Relaxed structures from a DFT study of In on Al's site at the top of the slip by 1/6[11-2] on (111) in Al (Fm-3m)

They can include metastable forms and reference structures, such as a clean host or a free molecule. Learned potentials proposed many of the starting structures, and made any amorphous part.

A guest at one site (Al119In), relaxed in r2SCAN with the slip held:
120
Lattice="8.4746 -4.8928 0 0 9.7857 0 -0.5367 1.3211 23.1766" pbc="T T T"
Al 5.65 -1.631 1.092
Al 1.412 0.815 1.091
Al 4.238 0.815 1.091
Al 7.063 0.815 1.092
Al 0 3.262 1.091
Al 2.825 3.262 1.091
Al 5.65 3.262 1.091
Al 1.412 5.709 1.092
Al 4.237 5.709 1.092
Al 7.061 5.708 1.092
Al 0 8.154 1.092
Al 2.825 8.155 1.09
Al 4.239 -0.817 3.389
Al 7.066 -0.818 3.389
Al -0.002 1.631 3.389
Al 2.825 1.631 3.389
Al 5.652 1.63 3.389
Al 1.412 4.079 3.389
Al 4.238 4.079 3.389
Al 7.059 4.075 3.389
Al 0 6.523 3.394
Al 2.825 6.528 3.389
Al 5.65 6.524 3.394
Al 1.411 8.969 3.389
Al 7.066 -2.449 5.702
Al 2.825 -0.002 5.689
Al 5.661 -0.007 5.686
Al 1.41 2.448 5.689
Al 4.239 2.447 5.688
Al 7.059 2.443 5.699
Al 0.005 4.89 5.702
Al 2.824 4.906 5.686
Al 5.645 4.892 5.699
Al 1.412 7.344 5.702
Al 4.238 7.345 5.701
Al -0.011 9.779 5.685
Al 5.661 -1.633 8.009
Al 1.381 0.797 7.959
Al 4.269 0.798 7.959
Al 7.074 0.806 8.003
Al 0.011 3.255 8.02
Al 2.825 3.297 7.959
Al 5.641 3.257 8.009
Al 1.416 5.719 8.008
Al 4.234 5.723 8.003
Al 7.05 5.7 8.003
Al -0.013 8.149 8.003
Al 2.824 8.168 8.02
Al 7.064 -0.819 10.338
Al -0.072 1.614 10.338
Al 5.725 1.634 10.328
Al 4.278 4.14 10.328
Al 7.057 4.074 10.331
Al 0.003 6.517 10.334
Al 2.823 6.527 10.338
Al 5.645 6.53 10.334
Al 1.362 8.917 10.338
Al 4.268 -0.86 10.351
In 2.831 1.634 10.363
Al 1.39 4.127 10.351
Al 5.123 -1.951 12.746
Al 7.946 -1.94 12.733
Al 0.866 0.5 12.75
Al 6.525 0.503 12.734
Al 5.11 2.95 12.731
Al 7.935 2.952 12.728
Al 0.872 5.412 12.746
Al 3.698 5.399 12.734
Al 6.524 5.396 12.728
Al 2.293 7.852 12.733
Al 3.719 0.475 12.823
Al 2.27 2.983 12.823
Al 7.934 -3.571 15.056
Al 3.703 -1.14 15.079
Al 6.526 -1.123 15.057
Al 2.283 1.318 15.076
Al 5.121 1.326 15.073
Al 7.935 1.326 15.057
Al 0.863 3.776 15.079
Al 3.709 3.772 15.073
Al 6.526 3.768 15.051
Al 2.29 6.214 15.057
Al 5.116 6.209 15.056
Al 0.874 8.657 15.056
Al 6.525 -2.756 17.362
Al 2.286 -0.313 17.368
Al 5.115 -0.311 17.366
Al 7.934 -0.307 17.368
Al 0.872 2.137 17.368
Al 3.7 2.136 17.369
Al 6.528 2.139 17.365
Al 2.288 4.585 17.366
Al 5.116 4.584 17.365
Al 7.938 4.583 17.36
Al 0.876 7.029 17.362
Al 3.702 7.025 17.368
Al 5.113 -1.941 19.668
Al 7.937 -1.94 19.667
Al 0.875 0.505 19.668
Al 3.7 0.505 19.668
Al 6.525 0.507 19.669
Al 2.288 2.952 19.668
Al 5.114 2.952 19.668
Al 7.939 2.952 19.667
Al 0.875 5.399 19.668
Al 3.701 5.398 19.669
Al 6.526 5.399 19.667
Al 2.288 7.844 19.668
Al 7.937 -3.572 21.966
Al 3.701 -1.126 21.966
Al 6.525 -1.125 21.966
Al 2.288 1.321 21.965
Al 5.113 1.321 21.967
Al 7.938 1.321 21.966
Al 0.876 3.768 21.965
Al 3.701 3.767 21.966
Al 6.526 3.767 21.966
Al 2.288 6.214 21.967
Al 5.113 6.214 21.966
Al 0.875 8.66 21.966

A guest at one site (Al119In), relaxed in r2SCAN with the slip held:
120
Lattice="8.4746 -4.8928 0 0 9.7857 0 -0.5367 1.3211 23.1766" pbc="T T T"
Al 5.654 -1.633 1.083
Al 1.412 0.815 1.083
Al 4.24 0.814 1.083
Al 7.062 0.815 1.087
Al -0.001 3.264 1.083
Al 2.825 3.264 1.083
Al 5.646 3.26 1.083
Al 1.412 5.713 1.083
Al 4.237 5.709 1.087
Al 7.06 5.708 1.083
Al -0.002 8.153 1.082
Al 2.827 8.153 1.083
Al 4.25 -0.823 3.374
Al 7.067 -0.817 3.391
Al -0.002 1.633 3.378
Al 2.827 1.632 3.378
Al 5.647 1.628 3.391
Al 1.412 4.091 3.374
Al 4.233 4.076 3.391
Al 7.05 4.071 3.374
Al -0.001 6.528 3.391
Al 2.826 6.528 3.391
Al 5.653 6.521 3.391
Al 1.413 8.968 3.377
Al 2.861 -0.02 5.646
Al 1.413 2.487 5.646
Al -0.035 9.766 5.646
Al 7.07 -2.451 5.708
Al 5.661 -0.008 5.699
Al 4.229 2.442 5.707
Al 7.05 2.441 5.699
Al 0.002 4.905 5.7
Al 2.823 4.906 5.699
Al 5.639 4.885 5.699
Al 1.413 7.348 5.708
Al 4.249 7.334 5.7
Al 5.648 -1.63 8.022
In 1.414 0.817 8.022
Al 4.3 0.816 8.023
Al 7.062 0.814 8.019
Al -0.032 3.315 8.026
Al 2.857 3.316 8.023
Al 5.65 3.262 8.018
Al 1.412 5.707 8.022
Al 4.236 5.709 8.019
Al 7 5.709 8.021
Al -0.03 8.101 8.021
Al 2.855 8.1 8.025
Al 4.228 -0.808 10.348
Al 5.667 1.641 10.347
Al 1.414 4.065 10.348
Al 4.255 4.088 10.347
Al 7.071 4.083 10.338
Al -0.001 6.507 10.348
Al 5.635 6.531 10.348
Al 7.05 -0.814 10.357
Al -0.036 1.645 10.416
Al 2.863 1.653 10.416
Al 2.82 6.513 10.358
Al 1.407 8.932 10.415
Al 5.112 -1.938 12.738
Al 6.524 0.512 12.74
Al 5.108 2.949 12.735
Al 7.939 2.953 12.731
Al 0.878 5.396 12.738
Al 3.706 5.394 12.74
Al 6.527 5.399 12.731
Al 7.93 -1.927 12.765
Al 0.879 0.507 12.759
Al 3.702 0.496 12.762
Al 2.28 2.958 12.762
Al 2.296 7.831 12.764
Al 6.526 3.768 15.049
Al 7.934 -3.572 15.06
Al 3.703 -1.128 15.064
Al 6.522 -1.122 15.06
Al 2.288 1.321 15.065
Al 5.114 1.323 15.056
Al 7.938 1.322 15.052
Al 0.875 3.771 15.064
Al 3.703 3.768 15.056
Al 2.29 6.21 15.06
Al 5.114 6.214 15.052
Al 0.874 8.657 15.06
Al 6.525 -2.756 17.357
Al 2.288 -0.311 17.36
Al 5.113 -0.309 17.36
Al 7.937 -0.308 17.359
Al 0.875 2.136 17.36
Al 3.702 2.137 17.358
Al 6.526 2.137 17.357
Al 2.289 4.583 17.36
Al 5.114 4.583 17.357
Al 7.937 4.582 17.357
Al 0.876 7.029 17.358
Al 3.702 7.028 17.359
Al 5.113 -1.941 19.66
Al 7.938 -1.941 19.659
Al 0.875 0.506 19.66
Al 3.701 0.505 19.661
Al 6.526 0.506 19.661
Al 2.288 2.951 19.66
Al 5.113 2.952 19.66
Al 7.937 2.952 19.66
Al 0.876 5.399 19.661
Al 3.701 5.398 19.661
Al 6.525 5.398 19.66
Al 2.288 7.845 19.66
Al 7.937 -3.572 21.959
Al 3.701 -1.126 21.959
Al 6.526 -1.125 21.958
Al 2.288 1.32 21.959
Al 5.114 1.321 21.96
Al 7.938 1.322 21.959
Al 0.876 3.768 21.959
Al 3.701 3.767 21.958
Al 6.525 3.767 21.959
Al 2.288 6.215 21.959
Al 5.112 6.214 21.959
Al 0.875 8.66 21.958

A guest at one site (Al119In), relaxed in r2SCAN with the slip held:
120
Lattice="8.4746 -4.8928 0 0 9.7857 0 -0.5367 1.3211 23.1766" pbc="T T T"
Al 5.653 -1.634 1.085
Al 1.412 0.813 1.072
Al 4.25 0.809 1.069
Al 7.067 0.814 1.085
Al -0.002 3.263 1.072
Al 2.827 3.263 1.072
Al 5.647 3.259 1.085
Al 1.412 5.722 1.069
Al 4.233 5.707 1.085
Al 7.05 5.701 1.069
Al -0.001 8.159 1.085
Al 2.826 8.159 1.085
Al -0.035 1.611 3.337
Al 2.86 1.611 3.337
Al 1.413 4.117 3.337
Al 4.249 -0.821 3.39
Al 7.069 -0.819 3.397
Al 5.66 1.623 3.39
Al 4.23 4.073 3.397
Al 7.05 4.072 3.391
Al 0.001 6.537 3.39
Al 2.824 6.537 3.39
Al 5.639 6.516 3.39
Al 1.413 8.978 3.397
Al 6.998 -2.446 5.715
Al 2.857 -0.055 5.715
Al 5.65 0 5.714
In 1.412 2.446 5.715
Al 4.301 2.447 5.714
Al 7.062 2.446 5.714
Al -0.032 4.948 5.715
Al 2.857 4.948 5.714
Al 5.65 4.893 5.714
Al 1.413 7.339 5.714
Al 4.237 7.339 5.714
Al -0.032 9.73 5.715
Al 5.638 -1.623 8.036
Al 4.229 0.82 8.029
Al 7.049 0.821 8.036
Al 5.661 3.27 8.036
Al 1.412 5.699 8.029
Al 4.25 5.714 8.035
Al 7.07 5.713 8.029
Al 0.002 8.141 8.036
Al 2.823 8.141 8.036
Al 1.413 0.774 8.092
Al -0.036 3.283 8.092
Al 2.861 3.283 8.092
Al 4.232 -0.814 10.352
Al 7.049 -0.809 10.37
Al -0.003 1.629 10.368
Al 2.827 1.63 10.368
Al 5.647 1.635 10.353
Al 1.413 4.079 10.368
Al 4.252 4.086 10.368
Al 7.067 4.079 10.35
Al -0.002 6.519 10.352
Al 2.827 6.519 10.353
Al 5.653 6.527 10.351
Al 1.411 8.956 10.37
Al 5.113 -1.94 12.736
Al 7.936 -1.939 12.744
Al 0.877 0.504 12.744
Al 3.702 0.503 12.741
Al 6.524 0.509 12.742
Al 2.288 2.952 12.745
Al 5.114 2.951 12.74
Al 7.938 2.952 12.736
Al 0.874 5.401 12.741
Al 3.7 5.4 12.74
Al 6.525 5.398 12.736
Al 2.291 7.842 12.741
Al 6.525 -1.125 15.05
Al 7.937 1.322 15.05
Al 3.701 3.768 15.05
Al 6.526 3.768 15.049
Al 5.113 6.214 15.049
Al 0.876 8.659 15.05
Al 7.937 -3.572 15.05
Al 3.701 -1.126 15.05
Al 2.288 1.321 15.052
Al 5.113 1.321 15.051
Al 0.875 3.768 15.051
Al 2.289 6.214 15.051
Al 7.938 -0.31 17.35
Al 6.525 -2.757 17.35
Al 2.288 -0.31 17.351
Al 5.113 -0.31 17.351
Al 0.875 2.137 17.35
Al 3.701 2.136 17.351
Al 6.526 2.137 17.351
Al 2.288 4.583 17.35
Al 5.113 4.583 17.351
Al 7.937 4.583 17.351
Al 0.876 7.03 17.351
Al 3.701 7.029 17.351
Al 5.113 -1.941 19.653
Al 7.937 -1.941 19.652
Al 0.876 0.505 19.652
Al 3.701 0.505 19.653
Al 6.525 0.506 19.653
Al 2.288 2.951 19.653
Al 5.114 2.952 19.654
Al 7.938 2.953 19.654
Al 0.876 5.399 19.653
Al 3.701 5.398 19.653
Al 6.525 5.398 19.653
Al 2.288 7.846 19.654
Al 7.936 -3.573 21.951
Al 3.701 -1.125 21.955
Al 6.524 -1.126 21.951
Al 2.29 1.32 21.951
Al 5.117 1.319 21.951
Al 7.937 1.323 21.951
Al 0.876 3.768 21.951
Al 3.703 3.767 21.951
Al 6.525 3.767 21.955
Al 2.288 6.216 21.951
Al 5.11 6.212 21.951
Al 0.876 8.664 21.951

A guest at one site (Al119In), relaxed in r2SCAN with the slip held:
120
Lattice="8.4746 -4.8928 0 0 9.7857 0 -0.5367 1.3211 23.1766" pbc="T T T"
Al 1.377 0.795 1.031
Al 4.273 0.795 1.03
Al 2.825 3.303 1.03
Al 5.662 -1.636 1.084
Al 7.073 0.808 1.084
Al 0.007 3.258 1.091
Al 5.643 3.258 1.091
Al 1.414 5.722 1.084
Al 4.236 5.722 1.084
Al 7.051 5.7 1.084
Al -0.012 8.149 1.084
Al 2.825 8.163 1.091
Al 4.269 -0.871 3.404
Al 7.062 -0.815 3.404
Al -0.064 1.631 3.405
In 2.825 1.631 3.406
Al 5.714 1.631 3.404
Al 1.38 4.133 3.404
Al 4.269 4.133 3.405
Al 7.062 4.077 3.405
Al 0 6.524 3.404
Al 2.825 6.524 3.404
Al 5.65 6.524 3.404
Al 1.38 8.914 3.404
Al 7.051 -2.438 5.729
Al 5.643 0.004 5.721
Al 7.073 2.454 5.728
Al -0.012 4.898 5.728
Al 2.825 4.884 5.721
Al 5.662 4.898 5.728
Al 1.414 7.326 5.729
Al 4.236 7.326 5.729
Al 0.007 9.79 5.722
Al 2.825 -0.041 5.783
Al 1.377 2.467 5.783
Al 4.273 2.467 5.782
Al 5.645 -1.63 8.036
Al 1.411 0.814 8.049
Al 4.239 0.814 8.05
Al 7.059 0.818 8.036
Al 2.825 3.264 8.049
Al 1.411 5.704 8.036
Al 4.238 5.704 8.036
Al 7.065 5.712 8.036
Al 0.005 8.156 8.035
Al -0.012 3.269 8.052
Al 5.662 3.269 8.052
Al 2.825 8.141 8.052
Al 4.237 -0.818 10.355
Al 7.058 -0.814 10.355
Al -0.002 1.632 10.355
Al 2.825 1.631 10.356
Al 5.652 1.632 10.356
Al 1.41 4.078 10.355
Al 4.24 4.079 10.355
Al 7.066 4.08 10.354
Al 0 6.523 10.351
Al 2.825 6.519 10.355
Al 5.65 6.524 10.351
Al 1.412 8.968 10.355
Al 5.114 -1.942 12.733
Al 7.938 -1.94 12.732
Al 0.876 0.506 12.733
Al 3.701 0.505 12.734
Al 6.526 0.506 12.734
Al 2.288 2.952 12.734
Al 5.113 2.952 12.733
Al 7.938 2.952 12.733
Al 0.875 5.399 12.733
Al 3.701 5.398 12.733
Al 6.525 5.399 12.733
Al 2.289 7.844 12.733
Al 7.938 -3.572 15.043
Al 3.701 -1.125 15.043
Al 6.526 -1.125 15.043
Al 2.288 1.321 15.042
Al 5.113 1.321 15.043
Al 7.938 1.321 15.043
Al 0.876 3.767 15.042
Al 3.701 3.767 15.042
Al 6.525 3.767 15.043
Al 2.288 6.214 15.043
Al 5.113 6.214 15.043
Al 0.875 8.661 15.043
Al 6.525 -2.756 17.344
Al 2.288 -0.31 17.343
Al 5.114 -0.31 17.344
Al 7.938 -0.31 17.343
Al 0.875 2.136 17.343
Al 3.701 2.136 17.344
Al 6.526 2.136 17.344
Al 2.288 4.583 17.344
Al 5.113 4.583 17.344
Al 7.938 4.583 17.344
Al 0.875 7.03 17.344
Al 3.701 7.03 17.344
Al 5.113 -1.941 19.649
Al 7.936 -1.941 19.645
Al 0.874 0.504 19.645
Al 3.702 0.504 19.645
Al 6.529 0.504 19.645
Al 2.288 2.952 19.645
Al 5.115 2.951 19.645
Al 7.938 2.952 19.649
Al 0.875 5.401 19.645
Al 3.701 5.4 19.645
Al 6.522 5.396 19.645
Al 2.288 7.849 19.645
Al 7.926 -3.579 21.937
Al 2.288 1.319 21.94
Al 5.125 1.314 21.937
Al 0.874 3.769 21.94
Al 3.702 3.769 21.94
Al 2.288 6.227 21.937
Al 3.702 -1.121 21.952
Al 6.529 -1.128 21.952
Al 7.942 1.32 21.952
Al 6.522 3.764 21.952
Al 5.108 6.213 21.952
Al 0.875 8.665 21.952

A guest at one site (Al119In), relaxed in r2SCAN with the slip held:
120
Lattice="8.4746 -4.8928 0 0 9.7857 0 -0.5367 1.3211 23.1766" pbc="T T T"
Al 5.65 -1.631 1.099
Al 8.442 -1.575 1.099
In 1.413 0.816 1.099
Al 4.302 0.815 1.099
Al 7.062 0.816 1.099
Al 8.443 3.206 1.099
Al 2.857 3.318 1.099
Al 5.65 3.262 1.099
Al 1.412 5.708 1.099
Al 4.237 5.708 1.099
Al 6.998 5.708 1.099
Al 2.857 8.099 1.099
Al 4.23 -0.811 3.412
Al 7.05 -0.81 3.419
Al 5.661 1.639 3.419
Al 1.412 4.069 3.412
Al 4.25 4.083 3.419
Al 7.069 4.081 3.412
Al 0.001 6.51 3.419
Al 2.824 6.51 3.419
Al 5.639 6.532 3.419
Al -0.035 1.651 3.473
Al 2.861 1.651 3.473
Al 1.412 8.929 3.473
Al 7.05 -2.44 5.743
Al 2.827 -0.001 5.741
Al 5.647 0.003 5.728
Al 1.412 2.449 5.741
Al 7.067 2.448 5.728
Al 4.249 2.453 5.744
Al -0.001 4.889 5.728
Al 2.826 4.889 5.728
Al 5.653 4.896 5.728
Al 1.412 7.326 5.743
Al 4.233 7.34 5.728
Al -0.002 9.784 5.741
Al 5.646 -1.629 8.037
Al 1.412 0.815 8.038
Al 4.24 0.816 8.038
Al 7.062 0.815 8.033
Al -0.002 3.263 8.038
Al 2.827 3.263 8.038
Al 5.653 3.264 8.037
Al 1.412 5.704 8.037
Al 4.237 5.708 8.033
Al 7.06 5.709 8.037
Al 0 8.153 8.037
Al 2.825 8.152 8.038
Al 4.237 -0.816 10.347
Al 7.062 -0.815 10.346
Al 0 1.631 10.346
Al 2.826 1.631 10.347
Al 5.65 1.631 10.347
Al 1.413 4.077 10.347
Al 4.238 4.078 10.347
Al 7.062 4.078 10.347
Al 0 6.523 10.346
Al 2.825 6.523 10.346
Al 5.649 6.524 10.346
Al 1.412 8.97 10.346
Al 5.113 -1.941 12.726
Al 7.938 -1.941 12.725
Al 0.876 0.506 12.725
Al 3.701 0.505 12.726
Al 6.525 0.506 12.726
Al 2.288 2.952 12.725
Al 5.113 2.952 12.726
Al 7.938 2.952 12.725
Al 0.876 5.399 12.726
Al 3.701 5.399 12.726
Al 6.525 5.398 12.725
Al 2.288 7.845 12.726
Al 7.937 -3.572 15.035
Al 3.701 -1.126 15.036
Al 6.525 -1.125 15.036
Al 2.289 1.32 15.035
Al 5.114 1.321 15.037
Al 7.938 1.322 15.036
Al 0.876 3.768 15.036
Al 3.701 3.768 15.036
Al 6.525 3.767 15.036
Al 2.288 6.215 15.036
Al 5.112 6.214 15.036
Al 0.876 8.66 15.035
Al 6.523 -2.757 17.335
Al 2.29 -0.311 17.336
Al 5.117 -0.312 17.336
Al 7.937 -0.308 17.336
Al 0.876 2.137 17.335
Al 3.703 2.136 17.336
Al 6.525 2.136 17.339
Al 2.289 4.585 17.336
Al 5.109 4.581 17.336
Al 7.936 4.582 17.335
Al 0.876 7.033 17.336
Al 3.701 7.029 17.339
Al 5.116 -1.944 19.647
Al 7.936 -1.94 19.634
Al 0.876 0.503 19.634
Al 3.713 0.499 19.631
Al 6.53 0.504 19.646
Al 5.11 2.949 19.646
Al 2.29 2.953 19.634
Al 7.937 2.956 19.647
Al 0.876 5.412 19.631
Al 3.696 5.397 19.647
Al 6.514 5.392 19.631
Al 2.289 7.849 19.647
Al 7.903 -3.592 21.898
Al 2.323 1.301 21.898
Al 0.876 3.808 21.898
Al 3.713 -1.131 21.952
Al 6.533 -1.13 21.959
Al 5.124 1.313 21.952
Al 7.939 1.334 21.952
Al 3.693 3.763 21.959
Al 6.513 3.762 21.952
Al 2.287 6.227 21.952
Al 5.102 6.206 21.952
Al 0.876 8.669 21.959
